Relaxed structures from a DFT study of SiI3OCH(CH3)2 adsorbed on Si-terminated C49-TiSi2(021) (axes a < c < b)

They can include metastable forms and reference structures, such as a clean host or a free molecule. Learned potentials proposed many of the starting structures, and made any amorphous part.

A slab (C3H7I3OSi61Ti30), relaxed in rev-vdW-DF2 with the first 50 atoms held:
105
Lattice="11.7086 0 0 -1.6479 11.592 0 0 0 27.5" pbc="T T F"
Si 1.822 2.099 6
Si 10.859 4.418 6
Si 8.188 6.736 6
Si 5.517 9.055 6
Si 2.845 11.373 6
Si 8.806 2.053 6.371
Si 6.135 4.371 6.371
Si 3.464 6.689 6.371
Si 0.793 9.008 6.371
Si 9.83 11.326 6.371
Ti 7.108 0.096 7.026
Ti 4.437 2.414 7.026
Ti 1.766 4.732 7.026
Ti -0.906 7.051 7.026
Ti 8.132 9.369 7.026
Ti 11.299 2.226 7.299
Ti 8.627 4.544 7.299
Ti 5.956 6.863 7.299
Ti 3.285 9.181 7.299
Ti 0.614 11.499 7.299
Si 9.6 0.269 7.954
Si 6.929 2.587 7.954
Si 4.258 4.906 7.954
Si 1.586 7.224 7.954
Si -1.085 9.543 7.954
Si 4.876 0.222 8.325
Si 2.205 2.541 8.325
Si -0.466 4.859 8.325
Si 8.571 7.177 8.325
Si 5.9 9.496 8.325
Si 0.732 0.844 9.162
Si 9.77 3.162 9.162
Si 7.098 5.481 9.162
Si 4.427 7.799 9.162
Si 1.756 10.117 9.162
Si 7.717 0.797 9.533
Si 5.045 3.115 9.533
Si 2.374 5.434 9.533
Si -0.297 7.752 9.533
Si 8.74 10.07 9.533
Ti 3.347 1.158 10.188
Ti 0.676 3.477 10.188
Ti 9.713 5.795 10.188
Ti 7.042 8.114 10.188
Ti 4.371 10.432 10.188
Ti 10.209 0.97 10.46
Ti 7.538 3.289 10.46
Ti 4.866 5.607 10.46
Ti 2.195 7.926 10.46
Ti -0.476 10.244 10.46
Si 5.846 1.338 11.137
Si 3.171 3.654 11.136
Si 0.5 5.972 11.134
Si 9.539 8.293 11.136
Si 6.872 10.615 11.164
Si 1.137 1.314 11.509
Si 10.18 3.629 11.511
Si 7.512 5.956 11.507
Si 4.828 8.261 11.507
Si 2.167 10.595 11.507
Si 8.708 1.926 12.321
Si 6.041 4.261 12.324
Si 3.361 6.57 12.323
Si 0.697 8.898 12.322
Si 9.716 11.207 12.309
Si 3.92 1.823 12.815
Si 1.247 4.139 12.807
Si 10.292 6.456 12.81
Si 7.631 8.776 12.846
Si 4.943 11.111 12.842
Ti 11.246 2.16 13.336
Ti 8.578 4.491 13.319
Ti 5.909 6.789 13.327
Ti 3.215 9.124 13.324
Ti 0.566 11.441 13.321
Ti 6.464 2.056 13.623
Ti 3.785 4.362 13.612
Ti 1.112 6.678 13.613
Ti 10.164 9.007 13.615
Ti 7.497 11.327 13.726
Si 5.695 9.274 14.272
Si 4.778 0.141 14.383
Si 2.112 2.448 14.366
Si -0.557 4.755 14.371
Si 8.51 7.063 14.379
Si 8.892 2.201 14.638
Si 6.214 4.469 14.641
Si 3.535 6.772 14.639
Si 0.878 9.096 14.638
Si 9.961 11.426 14.616
I 7.025 10.62 16.578
H 1.983 0.375 16.674
O 0.079 0.154 17.337
C 1.502 0.316 17.667
H 1.389 2.474 17.836
H 0.084 9.761 17.808
I 9.709 2.844 17.864
Si 10.339 0.417 18.043
C 1.753 1.612 18.412
C 0.343 10.663 18.383
H 1.439 10.706 18.48
H 2.837 1.736 18.56
H 1.271 1.607 19.401
H -0.093 10.58 19.388
I 8.62 11.342 20.435

A slab (C3H7I3OSi61Ti30), relaxed in rev-vdW-DF2 with the first 50 atoms held:
105
Lattice="11.7086 0 0 -1.6479 11.592 0 0 0 27.5" pbc="T T F"
Si 1.822 2.099 6
Si 10.859 4.418 6
Si 8.188 6.736 6
Si 5.517 9.055 6
Si 2.845 11.373 6
Si 8.806 2.053 6.371
Si 6.135 4.371 6.371
Si 3.464 6.689 6.371
Si 0.793 9.008 6.371
Si 9.83 11.326 6.371
Ti 7.108 0.096 7.026
Ti 4.437 2.414 7.026
Ti 1.766 4.732 7.026
Ti -0.906 7.051 7.026
Ti 8.132 9.369 7.026
Ti 11.299 2.226 7.299
Ti 8.627 4.544 7.299
Ti 5.956 6.863 7.299
Ti 3.285 9.181 7.299
Ti 0.614 11.499 7.299
Si 9.6 0.269 7.954
Si 6.929 2.587 7.954
Si 4.258 4.906 7.954
Si 1.586 7.224 7.954
Si -1.085 9.543 7.954
Si 4.876 0.222 8.325
Si 2.205 2.541 8.325
Si -0.466 4.859 8.325
Si 8.571 7.177 8.325
Si 5.9 9.496 8.325
Si 0.732 0.844 9.162
Si 9.77 3.162 9.162
Si 7.098 5.481 9.162
Si 4.427 7.799 9.162
Si 1.756 10.117 9.162
Si 7.717 0.797 9.533
Si 5.045 3.115 9.533
Si 2.374 5.434 9.533
Si -0.297 7.752 9.533
Si 8.74 10.07 9.533
Ti 3.347 1.158 10.188
Ti 0.676 3.477 10.188
Ti 9.713 5.795 10.188
Ti 7.042 8.114 10.188
Ti 4.371 10.432 10.188
Ti 10.209 0.97 10.46
Ti 7.538 3.289 10.46
Ti 4.866 5.607 10.46
Ti 2.195 7.926 10.46
Ti -0.476 10.244 10.46
Si 5.847 1.335 11.132
Si 3.17 3.656 11.135
Si 0.502 5.973 11.136
Si 9.537 8.296 11.133
Si 6.869 10.61 11.136
Si 1.148 1.324 11.517
Si 10.186 3.639 11.516
Si 7.516 5.961 11.516
Si 4.842 8.278 11.517
Si 2.173 10.598 11.517
Si 8.715 1.946 12.327
Si 6.046 4.266 12.326
Si 3.372 6.583 12.327
Si 0.702 8.904 12.327
Si 9.736 11.221 12.32
Si 3.935 1.823 12.796
Si 1.25 4.138 12.833
Si 10.289 6.47 12.8
Si 7.618 8.778 12.815
Si 4.948 11.097 12.812
Ti 11.249 2.162 13.339
Ti 8.584 4.489 13.341
Ti 5.908 6.806 13.338
Ti 3.235 9.127 13.341
Ti 0.566 11.449 13.339
Ti 6.462 2.047 13.61
Ti 3.791 4.363 13.61
Ti 1.118 6.684 13.614
Ti 10.154 9.006 13.608
Ti 7.484 11.321 13.619
Si 4.794 0.13 14.366
Si 2.15 2.426 14.356
Si -0.573 4.788 14.359
Si 8.492 7.082 14.368
Si 5.814 9.4 14.368
Si 8.884 2.143 14.645
Si 6.22 4.464 14.64
Si 3.543 6.777 14.643
Si 0.871 9.097 14.645
Si 9.906 11.409 14.643
H 3.497 2.541 17.081
H 5.958 2.212 17.373
H 4.901 4.599 17.387
I 0.166 3.232 17.585
I 0.071 11.158 17.742
C 3.987 2.762 18.05
H 5.039 0.866 18.09
H 3.268 4.809 18.071
C 5.256 1.94 18.176
C 4.213 4.257 18.176
Si 1.598 1.735 18.948
H 5.737 2.128 19.147
O 3.083 2.361 19.134
H 4.656 4.492 19.155
I 0.689 1.423 21.188

A slab (C3H7I3OSi61Ti30), relaxed in rev-vdW-DF2 with the first 50 atoms held:
105
Lattice="11.7086 0 0 -1.6479 11.592 0 0 0 27.5" pbc="T T F"
Si 1.822 2.099 6
Si 10.859 4.418 6
Si 8.188 6.736 6
Si 5.517 9.055 6
Si 2.845 11.373 6
Si 8.806 2.053 6.371
Si 6.135 4.371 6.371
Si 3.464 6.689 6.371
Si 0.793 9.008 6.371
Si 9.83 11.326 6.371
Ti 7.108 0.096 7.026
Ti 4.437 2.414 7.026
Ti 1.766 4.732 7.026
Ti -0.906 7.051 7.026
Ti 8.132 9.369 7.026
Ti 11.299 2.226 7.299
Ti 8.627 4.544 7.299
Ti 5.956 6.863 7.299
Ti 3.285 9.181 7.299
Ti 0.614 11.499 7.299
Si 9.6 0.269 7.954
Si 6.929 2.587 7.954
Si 4.258 4.906 7.954
Si 1.586 7.224 7.954
Si -1.085 9.543 7.954
Si 4.876 0.222 8.325
Si 2.205 2.541 8.325
Si -0.466 4.859 8.325
Si 8.571 7.177 8.325
Si 5.9 9.496 8.325
Si 0.732 0.844 9.162
Si 9.77 3.162 9.162
Si 7.098 5.481 9.162
Si 4.427 7.799 9.162
Si 1.756 10.117 9.162
Si 7.717 0.797 9.533
Si 5.045 3.115 9.533
Si 2.374 5.434 9.533
Si -0.297 7.752 9.533
Si 8.74 10.07 9.533
Ti 3.347 1.158 10.188
Ti 0.676 3.477 10.188
Ti 9.713 5.795 10.188
Ti 7.042 8.114 10.188
Ti 4.371 10.432 10.188
Ti 10.209 0.97 10.46
Ti 7.538 3.289 10.46
Ti 4.866 5.607 10.46
Ti 2.195 7.926 10.46
Ti -0.476 10.244 10.46
Si 5.843 1.338 11.135
Si 3.176 3.654 11.132
Si 0.5 5.975 11.137
Si 9.541 8.29 11.136
Si 6.865 10.614 11.132
Si 1.148 1.325 11.517
Si 10.183 3.642 11.518
Si 7.515 5.959 11.518
Si 4.845 8.277 11.517
Si 2.171 10.596 11.517
Si 8.714 1.948 12.327
Si 6.043 4.265 12.316
Si 3.376 6.585 12.332
Si 0.701 8.901 12.327
Si 9.738 11.223 12.329
Si 3.923 1.821 12.814
Si 1.264 4.14 12.799
Si 10.287 6.455 12.836
Si 7.618 8.789 12.794
Si 4.944 11.1 12.81
Ti 11.248 2.174 13.343
Ti 8.57 4.485 13.344
Ti 5.914 6.803 13.345
Ti 3.237 9.124 13.339
Ti 0.562 11.443 13.338
Ti 6.457 2.051 13.612
Ti 3.793 4.362 13.605
Ti 1.122 6.683 13.616
Ti 10.154 9.004 13.615
Ti 7.481 11.323 13.61
Si 4.793 0.125 14.37
Si 2.124 2.448 14.369
Si -0.517 4.741 14.358
Si 8.466 7.113 14.359
Si 5.816 9.401 14.352
Si 8.881 2.141 14.646
Si 6.2 4.451 14.643
Si 0.872 9.099 14.643
Si 9.907 11.419 14.646
Si 3.551 6.778 14.651
H 6.903 7.246 17.066
H 7.579 9.655 17.138
H 5.085 8.947 17.364
I 9.48 5.05 17.501
H 8.837 8.602 17.835
C 6.817 7.834 18.002
C 7.813 8.977 17.973
I 5.658 4.095 18.085
H 4.695 7.422 18.208
C 5.379 8.283 18.191
H 7.765 9.545 18.915
Si 7.553 5.392 19.028
O 7.169 6.966 19.13
H 5.276 8.834 19.137
I 8.058 4.648 21.293

A slab (C3H7I3OSi61Ti30), relaxed in rev-vdW-DF2 with the first 50 atoms held:
105
Lattice="11.7086 0 0 -1.6479 11.592 0 0 0 27.5" pbc="T T F"
Si 1.822 2.099 6
Si 10.859 4.418 6
Si 8.188 6.736 6
Si 5.517 9.055 6
Si 2.845 11.373 6
Si 8.806 2.053 6.371
Si 6.135 4.371 6.371
Si 3.464 6.689 6.371
Si 0.793 9.008 6.371
Si 9.83 11.326 6.371
Ti 7.108 0.096 7.026
Ti 4.437 2.414 7.026
Ti 1.766 4.732 7.026
Ti -0.906 7.051 7.026
Ti 8.132 9.369 7.026
Ti 11.299 2.226 7.299
Ti 8.627 4.544 7.299
Ti 5.956 6.863 7.299
Ti 3.285 9.181 7.299
Ti 0.614 11.499 7.299
Si 9.6 0.269 7.954
Si 6.929 2.587 7.954
Si 4.258 4.906 7.954
Si 1.586 7.224 7.954
Si -1.085 9.543 7.954
Si 4.876 0.222 8.325
Si 2.205 2.541 8.325
Si -0.466 4.859 8.325
Si 8.571 7.177 8.325
Si 5.9 9.496 8.325
Si 0.732 0.844 9.162
Si 9.77 3.162 9.162
Si 7.098 5.481 9.162
Si 4.427 7.799 9.162
Si 1.756 10.117 9.162
Si 7.717 0.797 9.533
Si 5.045 3.115 9.533
Si 2.374 5.434 9.533
Si -0.297 7.752 9.533
Si 8.74 10.07 9.533
Ti 3.347 1.158 10.188
Ti 0.676 3.477 10.188
Ti 9.713 5.795 10.188
Ti 7.042 8.114 10.188
Ti 4.371 10.432 10.188
Ti 10.209 0.97 10.46
Ti 7.538 3.289 10.46
Ti 4.866 5.607 10.46
Ti 2.195 7.926 10.46
Ti -0.476 10.244 10.46
Si 5.844 1.336 11.137
Si 3.174 3.656 11.137
Si 0.502 5.975 11.136
Si 9.539 8.293 11.137
Si 6.867 10.61 11.137
Si 1.148 1.321 11.515
Si 10.184 3.64 11.514
Si 7.513 5.959 11.515
Si 4.843 8.278 11.516
Si 2.172 10.597 11.516
Si 8.714 1.946 12.328
Si 6.044 4.264 12.33
Si 3.371 6.581 12.318
Si 0.698 8.9 12.319
Si 9.737 11.221 12.33
Si 3.925 1.822 12.816
Si 1.258 4.141 12.815
Si 10.288 6.465 12.815
Si 7.618 8.779 12.816
Si 4.947 11.096 12.814
Ti 11.251 2.171 13.336
Ti 8.58 4.489 13.336
Ti 5.905 6.807 13.335
Ti 3.234 9.123 13.329
Ti 0.566 11.441 13.335
Ti 6.459 2.045 13.617
Ti 3.791 4.369 13.617
Ti 1.123 6.69 13.617
Ti 10.158 9.005 13.618
Ti 7.482 11.32 13.616
Si 4.788 0.118 14.369
Si 2.125 2.442 14.371
Si -0.55 4.762 14.352
Si 8.485 7.084 14.371
Si 5.809 9.395 14.369
Si 8.887 2.145 14.644
Si 6.217 4.464 14.648
Si 3.543 6.78 14.644
Si 0.871 9.098 14.644
Si 9.911 11.421 14.647
H 1.25 6.827 17.027
H 0.835 4.366 17.139
H 10.572 6.088 17.135
C 0.84 6.362 17.946
I 4.554 7.592 17.856
I 1.549 10.211 17.857
H 2.348 4.802 17.972
C 1.253 4.904 18.003
C -0.66 6.578 17.998
H -0.906 7.649 17.962
H 0.878 4.438 18.926
H 10.635 6.149 18.922
O 1.428 7.037 19.111
Si 2.491 8.258 19.063
I 3 8.846 21.369

A slab (C3H7I3OSi61Ti30), relaxed in rev-vdW-DF2 with the first 50 atoms held:
105
Lattice="11.7086 0 0 -1.6479 11.592 0 0 0 27.5" pbc="T T F"
Si 1.822 2.099 6
Si 10.859 4.418 6
Si 8.188 6.736 6
Si 5.517 9.055 6
Si 2.845 11.373 6
Si 8.806 2.053 6.371
Si 6.135 4.371 6.371
Si 3.464 6.689 6.371
Si 0.793 9.008 6.371
Si 9.83 11.326 6.371
Ti 7.108 0.096 7.026
Ti 4.437 2.414 7.026
Ti 1.766 4.732 7.026
Ti -0.906 7.051 7.026
Ti 8.132 9.369 7.026
Ti 11.299 2.226 7.299
Ti 8.627 4.544 7.299
Ti 5.956 6.863 7.299
Ti 3.285 9.181 7.299
Ti 0.614 11.499 7.299
Si 9.6 0.269 7.954
Si 6.929 2.587 7.954
Si 4.258 4.906 7.954
Si 1.586 7.224 7.954
Si -1.085 9.543 7.954
Si 4.876 0.222 8.325
Si 2.205 2.541 8.325
Si -0.466 4.859 8.325
Si 8.571 7.177 8.325
Si 5.9 9.496 8.325
Si 0.732 0.844 9.162
Si 9.77 3.162 9.162
Si 7.098 5.481 9.162
Si 4.427 7.799 9.162
Si 1.756 10.117 9.162
Si 7.717 0.797 9.533
Si 5.045 3.115 9.533
Si 2.374 5.434 9.533
Si -0.297 7.752 9.533
Si 8.74 10.07 9.533
Ti 3.347 1.158 10.188
Ti 0.676 3.477 10.188
Ti 9.713 5.795 10.188
Ti 7.042 8.114 10.188
Ti 4.371 10.432 10.188
Ti 10.209 0.97 10.46
Ti 7.538 3.289 10.46
Ti 4.866 5.607 10.46
Ti 2.195 7.926 10.46
Ti -0.476 10.244 10.46
Si 3.173 3.657 11.137
Si 0.5 5.973 11.134
Si 9.537 8.29 11.134
Si 6.868 10.613 11.135
Si 5.848 1.343 11.164
Si 1.146 1.321 11.506
Si 10.175 3.634 11.511
Si 7.509 5.947 11.509
Si 4.841 8.275 11.505
Si 2.157 10.578 11.506
Si 8.694 1.937 12.317
Si 6.039 4.245 12.328
Si 3.368 6.578 12.32
Si 0.689 8.888 12.323
Si 9.735 11.217 12.323
Si 3.921 1.838 12.842
Si 1.249 4.144 12.812
Si 10.287 6.454 12.809
Si 7.619 8.777 12.809
Si 4.962 11.094 12.841
Ti 11.255 2.168 13.316
Ti 8.575 4.479 13.339
Ti 5.905 6.812 13.316
Ti 3.239 9.103 13.324
Ti 0.545 11.443 13.325
Ti 3.791 4.375 13.618
Ti 1.112 6.678 13.614
Ti 10.15 8.999 13.611
Ti 7.492 11.327 13.617
Ti 6.471 2.054 13.73
Si 3.031 11.581 14.264
Si 2.101 2.462 14.379
Si -0.557 4.755 14.372
Si 8.483 7.075 14.359
Si 5.836 9.388 14.379
Si 8.947 2.152 14.636
Si 6.224 4.525 14.635
Si 3.539 6.784 14.636
Si 0.864 9.09 14.639
Si 9.913 11.419 14.64
I 5.866 1.405 16.573
H 5.962 6.97 16.913
H 8.476 6.584 17.343
O 6.771 4.542 17.745
I 9.628 2.617 17.826
H 4.763 6.207 17.999
C 5.745 6.7 17.958
Si 7.161 3.019 18.178
C 8.222 6.391 18.398
C 6.83 5.794 18.507
H 5.698 7.627 18.548
H 8.984 5.724 18.824
H 8.259 7.347 18.941
H 6.607 5.538 19.558
I 6.63 2.615 20.57
